Relaxed point defects in PdAuNb6 (Pm-3)

Each is one defect in a periodic cell, named by the atoms that it adds and removes. Nearby atoms may have rearranged, and its site needn't be the most stable one. Unless it was free, the lattice is the bulk crystal's, which may come from another functional.

One Nb vacancy (Au8Nb47Pd8), relaxed in r2SCAN:
63
Lattice="10.3925 0 0 0 10.3925 0 0 0 10.3925" pbc="T T T"
Nb 2.574 1.284 0.016
Nb 7.795 1.28 0.018
Nb 7.807 3.906 -0.001
Pd 0.02 5.196 0.03
Pd 5.211 5.196 0.009
Nb 7.807 6.486 -0.001
Nb 2.574 9.108 0.016
Nb 7.795 9.112 0.018
Nb 0.019 2.573 1.288
Nb 5.195 2.58 1.298
Nb 0.019 7.819 1.288
Nb 5.195 7.812 1.298
Nb 3.84 0 2.598
Nb 6.49 0 2.598
Nb 9.182 0 2.598
Au 2.573 2.591 2.598
Au 7.807 2.605 2.598
Nb 1.29 5.196 2.598
Nb 3.916 5.196 2.598
Nb 6.48 5.196 2.598
Nb 9.116 5.196 2.598
Au 2.573 7.801 2.598
Au 7.807 7.788 2.598
Nb 0.019 2.573 3.908
Nb 5.195 2.58 3.898
Nb 0.019 7.819 3.908
Nb 5.195 7.812 3.898
Pd 0.017 0 5.229
Pd 5.19 0 5.209
Nb 2.574 1.284 5.181
Nb 7.795 1.28 5.178
Nb 2.613 3.901 5.211
Nb 7.807 3.906 5.197
Pd 0.02 5.196 5.166
Pd 5.211 5.196 5.187
Nb 2.613 6.491 5.211
Nb 7.807 6.486 5.197
Nb 2.574 9.108 5.181
Nb 7.795 9.112 5.178
Nb 5.185 2.599 6.478
Nb 10.382 2.63 6.477
Nb 5.185 7.794 6.478
Nb 10.382 7.762 6.477
Nb 1.286 0 7.794
Nb 3.901 0 7.794
Nb 6.486 0 7.794
Nb 9.092 0 7.794
Au 2.585 2.576 7.794
Au 7.782 2.587 7.794
Nb 1.293 5.196 7.794
Nb 3.911 5.196 7.794
Nb 6.482 5.196 7.794
Nb 9.102 5.196 7.794
Au 2.585 7.816 7.794
Au 7.782 7.806 7.794
Nb 5.185 2.599 9.111
Nb 10.382 2.63 9.112
Nb 5.185 7.794 9.111
Nb 10.382 7.762 9.112
Pd 0.017 0 10.36
Pd 5.19 0 10.38
Nb 2.613 3.901 10.378
Nb 2.613 6.491 10.378

One Pd vacancy (Au8Nb48Pd7), relaxed in r2SCAN:
63
Lattice="10.3925 0 0 0 10.3925 0 0 0 10.3925" pbc="T T T"
Pd 5.197 0.026 0.011
Nb 2.665 3.926 0.008
Nb 7.728 3.926 0.008
Nb 0 2.552 1.288
Nb 5.197 2.613 1.285
Nb 0 7.743 1.286
Nb 5.197 7.779 1.282
Nb 3.92 0.017 2.611
Nb 6.473 0.017 2.611
Au 2.581 2.587 2.599
Au 7.812 2.587 2.599
Nb 1.289 5.201 2.6
Nb 3.907 5.192 2.579
Nb 6.486 5.192 2.579
Nb 9.104 5.201 2.6
Au 2.616 7.787 2.594
Au 7.777 7.787 2.594
Nb 1.289 10.351 2.575
Nb 9.104 10.351 2.575
Nb 0 2.605 3.915
Nb 5.197 2.597 3.904
Nb 0 7.768 3.938
Nb 5.197 7.808 3.911
Pd 5.197 0.029 5.199
Nb 2.553 1.279 5.206
Nb 7.84 1.279 5.206
Nb 2.636 3.908 5.193
Nb 7.757 3.908 5.193
Pd 0 5.143 5.204
Pd 5.197 5.249 5.176
Nb 2.546 6.484 5.204
Nb 7.847 6.484 5.204
Nb 2.614 9.09 5.195
Nb 7.779 9.09 5.195
Pd 0 10.361 5.168
Nb 0 2.612 6.474
Nb 5.197 2.627 6.475
Nb 5.197 7.798 6.471
Nb 0 7.768 6.567
Nb 1.304 10.387 7.738
Nb 9.089 10.387 7.738
Nb 3.919 0.024 7.777
Nb 6.474 0.024 7.777
Au 2.587 2.611 7.805
Au 7.806 2.611 7.805
Nb 1.29 5.196 7.814
Nb 3.904 5.193 7.788
Nb 6.489 5.193 7.788
Nb 9.103 5.196 7.814
Au 2.598 7.796 7.814
Au 7.795 7.796 7.814
Nb 0 2.526 9.102
Nb 5.197 2.578 9.092
Nb 5.197 7.818 9.1
Nb 2.57 1.269 10.389
Nb 7.823 1.269 10.389
Pd 0 5.1 10.372
Pd 5.197 5.252 10.356
Nb 2.535 6.476 10.365
Nb 7.858 6.476 10.365
Nb 2.666 9.092 10.378
Nb 7.727 9.092 10.378
Nb 0 10.266 10.354

One Au vacancy (Au7Nb48Pd8), relaxed in r2SCAN:
63
Lattice="10.3925 0 0 0 10.3925 0 0 0 10.3925" pbc="T T T"
Nb 2.643 1.296 0.034
Nb 2.643 3.9 0.034
Nb 7.801 6.481 0.012
Nb 7.801 9.109 0.012
Nb 0.066 2.598 1.295
Nb 5.22 2.598 1.304
Nb 5.18 7.795 1.287
Nb 10.375 7.795 1.286
Nb 1.312 0.043 2.607
Nb 6.492 0.044 2.633
Nb 2.737 2.598 2.636
Au 7.846 2.598 2.616
Nb 1.312 5.154 2.607
Nb 3.913 5.231 2.617
Nb 6.492 5.153 2.633
Nb 9.084 5.241 2.573
Au 2.572 7.795 2.599
Au 7.739 7.795 2.608
Nb 9.084 10.349 2.573
Nb 3.913 10.359 2.617
Nb 0.085 2.598 3.899
Nb 5.173 7.795 3.906
Nb 10.377 7.795 3.91
Pd 10.367 0.015 5.181
Nb 2.602 1.276 5.227
Nb 7.785 1.284 5.176
Nb 2.602 3.921 5.227
Nb 7.785 3.913 5.176
Pd 5.192 5.24 5.183
Pd 10.367 5.182 5.181
Nb 2.559 6.498 5.212
Nb 7.814 6.481 5.192
Nb 2.559 9.091 5.212
Nb 7.814 9.108 5.192
Pd 5.192 10.349 5.183
Nb 5.2 2.598 6.383
Nb 10.375 2.598 6.486
Nb 5.182 7.795 6.494
Nb 10.389 7.795 6.49
Nb 1.293 0.006 7.778
Nb 3.919 0.02 7.799
Nb 6.481 0.027 7.773
Nb 9.104 0.002 7.802
Au 2.59 2.598 7.816
Au 7.798 2.598 7.77
Nb 1.293 5.191 7.778
Nb 3.919 5.177 7.799
Nb 6.481 5.17 7.773
Nb 9.104 5.195 7.802
Au 2.609 7.795 7.805
Au 7.776 7.795 7.795
Nb 5.21 2.598 9.071
Nb 10.369 2.598 9.099
Nb 5.197 7.795 9.101
Nb 10.391 7.795 9.109
Pd 0.017 0.018 10.383
Nb 7.781 1.292 10.385
Nb 7.781 3.905 10.385
Pd 0.017 5.179 10.383
Pd 5.213 5.229 10.387
Nb 2.577 6.495 10.39
Nb 2.577 9.095 10.39
Pd 5.213 10.361 10.387
